Relaxed structures from a DFT study of RuCl2(CO)3 adsorbed on Ru(0001)

They can include metastable forms and reference structures, such as a clean host or a free molecule. Learned potentials proposed many of the starting structures, and made any amorphous part.

A slab (C3Cl2O3Ru65), relaxed in rev-vdW-DF2 with the first 32 atoms held:
73
Lattice="10.8425 0 0 -5.4212 9.3898 0 0 0 25" pbc="T T F"
Ru 0 1.565 6
Ru 2.711 1.565 6
Ru 5.421 1.565 6
Ru 8.132 1.565 6
Ru -1.355 3.912 6
Ru 1.355 3.912 6
Ru 4.066 3.912 6
Ru 6.777 3.912 6
Ru -2.711 6.26 6
Ru 0 6.26 6
Ru 2.711 6.26 6
Ru 5.421 6.26 6
Ru -4.066 8.607 6
Ru -1.355 8.607 6
Ru 1.355 8.607 6
Ru 4.066 8.607 6
Ru 1.355 0.783 8.138
Ru 4.066 0.783 8.138
Ru 6.777 0.783 8.138
Ru 9.487 0.783 8.138
Ru 0 3.13 8.138
Ru 2.711 3.13 8.138
Ru 5.421 3.13 8.138
Ru 8.132 3.13 8.138
Ru -1.355 5.477 8.138
Ru 1.355 5.477 8.138
Ru 4.066 5.477 8.138
Ru 6.777 5.477 8.138
Ru -2.711 7.825 8.138
Ru 0 7.825 8.138
Ru 2.711 7.825 8.138
Ru 5.421 7.825 8.138
Ru 5.428 6.217 10.23
Ru -4.05 8.617 10.243
Ru 4.058 8.618 10.247
Ru 0.007 1.558 10.252
Ru 2.713 1.563 10.273
Ru 5.429 1.564 10.287
Ru 8.145 1.559 10.274
Ru -1.354 3.909 10.274
Ru 1.365 3.907 10.273
Ru 4.068 3.909 10.292
Ru 6.782 3.912 10.292
Ru -2.707 6.256 10.267
Ru 0.006 6.264 10.268
Ru 2.718 6.256 10.269
Ru -1.347 8.612 10.273
Ru 1.359 8.611 10.271
Ru 5.424 7.861 12.236
Ru 4.093 0.792 12.33
Ru 6.759 0.794 12.331
Ru 2.722 3.135 12.34
Ru 5.426 3.11 12.334
Ru 8.121 3.135 12.336
Ru 0.001 3.159 12.321
Ru -1.322 5.464 12.324
Ru 1.324 5.461 12.324
Ru -2.691 7.807 12.342
Ru 0.004 7.83 12.324
Ru 2.692 7.803 12.347
Ru 1.362 0.803 12.417
Ru 9.486 0.805 12.43
Ru 4.05 5.503 12.355
Ru 6.8 5.503 12.359
Cl -3.64 6.895 14.414
Cl 3.672 6.899 14.41
C 9.427 1.036 14.526
C 1.417 1.062 14.514
Ru 5.441 9.052 14.565
O 8.794 1.742 15.239
O 2.042 1.8 15.203
C 5.45 8.987 16.503
O 5.46 9.01 17.652

A slab (C3Cl2O3Ru65), relaxed in rev-vdW-DF2 with the first 32 atoms held:
73
Lattice="10.8425 0 0 -5.4212 9.3898 0 0 0 25" pbc="T T F"
Ru 0 1.565 6
Ru 2.711 1.565 6
Ru 5.421 1.565 6
Ru 8.132 1.565 6
Ru -1.355 3.912 6
Ru 1.355 3.912 6
Ru 4.066 3.912 6
Ru 6.777 3.912 6
Ru -2.711 6.26 6
Ru 0 6.26 6
Ru 2.711 6.26 6
Ru 5.421 6.26 6
Ru -4.066 8.607 6
Ru -1.355 8.607 6
Ru 1.355 8.607 6
Ru 4.066 8.607 6
Ru 1.355 0.783 8.138
Ru 4.066 0.783 8.138
Ru 6.777 0.783 8.138
Ru 9.487 0.783 8.138
Ru 0 3.13 8.138
Ru 2.711 3.13 8.138
Ru 5.421 3.13 8.138
Ru 8.132 3.13 8.138
Ru -1.355 5.477 8.138
Ru 1.355 5.477 8.138
Ru 4.066 5.477 8.138
Ru 6.777 5.477 8.138
Ru -2.711 7.825 8.138
Ru 0 7.825 8.138
Ru 2.711 7.825 8.138
Ru 5.421 7.825 8.138
Ru -1.356 3.894 10.245
Ru -2.724 6.262 10.246
Ru 0.04 6.276 10.23
Ru 0 1.556 10.273
Ru 2.71 1.558 10.268
Ru 5.431 1.56 10.273
Ru 8.134 1.564 10.273
Ru 1.36 3.911 10.267
Ru 4.069 3.914 10.274
Ru 6.786 3.91 10.252
Ru 2.714 6.256 10.292
Ru 5.433 6.252 10.274
Ru -4.067 8.603 10.27
Ru -1.349 8.604 10.269
Ru 1.359 8.607 10.292
Ru 4.07 8.602 10.287
Ru -1.386 5.457 12.236
Ru 1.352 0.777 12.324
Ru 4.065 0.818 12.325
Ru 6.777 0.77 12.34
Ru 9.492 0.755 12.33
Ru 0.025 3.122 12.343
Ru 2.738 3.108 12.324
Ru 5.396 3.114 12.322
Ru 4.056 5.484 12.336
Ru 2.73 7.831 12.334
Ru 5.401 7.835 12.331
Ru -2.701 7.852 12.347
Ru 8.116 3.115 12.419
Ru 1.344 5.444 12.359
Ru 6.756 5.468 12.428
Ru -0.03 7.826 12.355
Cl 0.346 4.404 14.413
Cl -1.433 7.452 14.41
C 7.92 2.941 14.521
C 6.52 5.399 14.521
Ru -2.412 4.852 14.565
O 7.597 2.032 15.211
O 5.589 5.585 15.231
C -2.349 4.884 16.504
O -2.36 4.871 17.652

A slab (C3Cl2O3Ru65), relaxed in rev-vdW-DF2 with the first 32 atoms held:
73
Lattice="10.8425 0 0 -5.4212 9.3898 0 0 0 25" pbc="T T F"
Ru 0 1.565 6
Ru 2.711 1.565 6
Ru 5.421 1.565 6
Ru 8.132 1.565 6
Ru -1.355 3.912 6
Ru 1.355 3.912 6
Ru 4.066 3.912 6
Ru 6.777 3.912 6
Ru -2.711 6.26 6
Ru 0 6.26 6
Ru 2.711 6.26 6
Ru 5.421 6.26 6
Ru -4.066 8.607 6
Ru -1.355 8.607 6
Ru 1.355 8.607 6
Ru 4.066 8.607 6
Ru 1.355 0.783 8.138
Ru 4.066 0.783 8.138
Ru 6.777 0.783 8.138
Ru 9.487 0.783 8.138
Ru 0 3.13 8.138
Ru 2.711 3.13 8.138
Ru 5.421 3.13 8.138
Ru 8.132 3.13 8.138
Ru -1.355 5.477 8.138
Ru 1.355 5.477 8.138
Ru 4.066 5.477 8.138
Ru 6.777 5.477 8.138
Ru -2.711 7.825 8.138
Ru 0 7.825 8.138
Ru 2.711 7.825 8.138
Ru 5.421 7.825 8.138
Ru -1.344 3.89 10.242
Ru -2.713 6.259 10.22
Ru 0.007 6.259 10.248
Ru 5.42 6.26 10.249
Ru 0.013 1.558 10.282
Ru 2.716 1.563 10.274
Ru 5.43 1.564 10.281
Ru 8.14 1.561 10.271
Ru 1.364 3.91 10.275
Ru 4.068 3.907 10.28
Ru 6.787 3.906 10.27
Ru 2.718 6.246 10.293
Ru -4.047 8.611 10.287
Ru -1.361 8.601 10.275
Ru 1.366 8.605 10.279
Ru 4.07 8.613 10.28
Ru 1.35 0.809 12.335
Ru 4.089 0.811 12.332
Ru 6.782 0.763 12.326
Ru 9.494 0.775 12.328
Ru 0.019 3.097 12.316
Ru 2.705 3.116 12.332
Ru 5.411 3.11 12.323
Ru -1.314 5.458 12.293
Ru 4.087 5.474 12.345
Ru 6.77 5.489 12.333
Ru 0.029 7.864 12.316
Ru 2.698 7.854 12.32
Ru 8.135 3.136 12.372
Ru 1.348 5.495 12.369
Ru -2.685 7.841 12.441
Ru 5.418 7.846 12.353
C -0.654 5.762 14.193
Cl 5.393 6.313 14.318
C -2.482 8.114 14.493
O 0.491 5.707 14.616
Ru -2.528 6.071 14.588
Cl 7.868 3.579 14.725
O -2.395 9.062 15.197
C -2.393 6.276 16.498
O -2.216 6.433 17.623

A slab (C3Cl2O3Ru65), relaxed in rev-vdW-DF2 with the first 32 atoms held:
73
Lattice="10.8425 0 0 -5.4212 9.3898 0 0 0 25" pbc="T T F"
Ru 0 1.565 6
Ru 2.711 1.565 6
Ru 5.421 1.565 6
Ru 8.132 1.565 6
Ru -1.355 3.912 6
Ru 1.355 3.912 6
Ru 4.066 3.912 6
Ru 6.777 3.912 6
Ru -2.711 6.26 6
Ru 0 6.26 6
Ru 2.711 6.26 6
Ru 5.421 6.26 6
Ru -4.066 8.607 6
Ru -1.355 8.607 6
Ru 1.355 8.607 6
Ru 4.066 8.607 6
Ru 1.355 0.783 8.138
Ru 4.066 0.783 8.138
Ru 6.777 0.783 8.138
Ru 9.487 0.783 8.138
Ru 0 3.13 8.138
Ru 2.711 3.13 8.138
Ru 5.421 3.13 8.138
Ru 8.132 3.13 8.138
Ru -1.355 5.477 8.138
Ru 1.355 5.477 8.138
Ru 4.066 5.477 8.138
Ru 6.777 5.477 8.138
Ru -2.711 7.825 8.138
Ru 0 7.825 8.138
Ru 2.711 7.825 8.138
Ru 5.421 7.825 8.138
Ru 2.715 1.556 10.243
Ru -1.347 8.591 10.241
Ru 0.021 1.558 10.27
Ru 5.421 1.564 10.271
Ru 8.148 1.56 10.265
Ru -1.347 3.925 10.278
Ru 1.351 3.921 10.25
Ru 4.069 3.922 10.274
Ru 6.78 3.918 10.274
Ru -2.712 6.256 10.282
Ru 0.003 6.266 10.284
Ru 2.726 6.26 10.281
Ru 5.419 6.255 10.292
Ru -4.064 8.599 10.254
Ru 1.362 8.593 10.276
Ru 4.075 8.607 10.274
Ru 9.497 0.738 12.317
Ru 4.087 0.751 12.329
Ru 6.811 0.785 12.325
Ru 5.448 3.121 12.341
Ru 8.118 3.144 12.32
Ru 2.713 3.19 12.334
Ru -1.353 5.481 12.325
Ru 1.342 5.504 12.311
Ru 6.792 5.513 12.326
Ru 0.002 7.816 12.338
Ru 2.728 7.827 12.328
Ru 5.413 7.843 12.329
Ru 1.343 0.807 12.408
Ru -0.02 3.15 12.352
Ru 4.074 5.5 12.384
Ru -2.712 7.825 12.361
C 1.034 1.9 14.139
C 3.426 3.621 14.211
Cl 6.848 2.33 14.269
Cl -1.535 8.723 14.401
O 0.064 2.567 14.513
Ru 2.934 1.76 14.578
O 3.839 4.697 14.615
C 2.807 2.068 16.453
O 2.701 2.317 17.575

A slab (C3Cl2O3Ru65), relaxed in rev-vdW-DF2 with the first 32 atoms held:
73
Lattice="10.8425 0 0 -5.4212 9.3898 0 0 0 25" pbc="T T F"
Ru 0 1.565 6
Ru 2.711 1.565 6
Ru 5.421 1.565 6
Ru 8.132 1.565 6
Ru -1.355 3.912 6
Ru 1.355 3.912 6
Ru 4.066 3.912 6
Ru 6.777 3.912 6
Ru -2.711 6.26 6
Ru 0 6.26 6
Ru 2.711 6.26 6
Ru 5.421 6.26 6
Ru -4.066 8.607 6
Ru -1.355 8.607 6
Ru 1.355 8.607 6
Ru 4.066 8.607 6
Ru 1.355 0.783 8.138
Ru 4.066 0.783 8.138
Ru 6.777 0.783 8.138
Ru 9.487 0.783 8.138
Ru 0 3.13 8.138
Ru 2.711 3.13 8.138
Ru 5.421 3.13 8.138
Ru 8.132 3.13 8.138
Ru -1.355 5.477 8.138
Ru 1.355 5.477 8.138
Ru 4.066 5.477 8.138
Ru 6.777 5.477 8.138
Ru -2.711 7.825 8.138
Ru 0 7.825 8.138
Ru 2.711 7.825 8.138
Ru 5.421 7.825 8.138
Ru -2.711 6.242 10.243
Ru -4.079 8.609 10.247
Ru -1.315 8.623 10.23
Ru -0.001 1.56 10.271
Ru 2.717 1.561 10.269
Ru 5.425 1.564 10.292
Ru 8.136 1.559 10.287
Ru -1.355 3.903 10.273
Ru 1.355 3.906 10.268
Ru 4.076 3.907 10.273
Ru 6.779 3.912 10.273
Ru 0.005 6.258 10.267
Ru 2.714 6.261 10.274
Ru 5.431 6.257 10.252
Ru 1.358 8.603 10.292
Ru 4.078 8.599 10.274
Ru -2.741 7.804 12.237
Ru 1.365 0.809 12.347
Ru 6.796 0.789 12.334
Ru 9.468 0.792 12.331
Ru -0.004 3.124 12.324
Ru 5.422 3.118 12.34
Ru 8.137 3.102 12.33
Ru 2.709 3.166 12.324
Ru -1.331 5.469 12.343
Ru 1.383 5.455 12.324
Ru 4.041 5.462 12.321
Ru 2.7 7.832 12.336
Ru 4.036 0.784 12.355
Ru 6.761 5.462 12.419
Ru -0.011 7.792 12.359
Ru 5.401 7.814 12.428
Cl 2.637 0.421 14.41
Cl -1.024 6.752 14.414
C 6.565 5.288 14.518
C 5.163 7.748 14.522
Ru -3.769 7.2 14.566
O 6.243 4.38 15.21
O 4.231 7.938 15.23
C -3.722 7.237 16.505
O -3.748 7.229 17.654
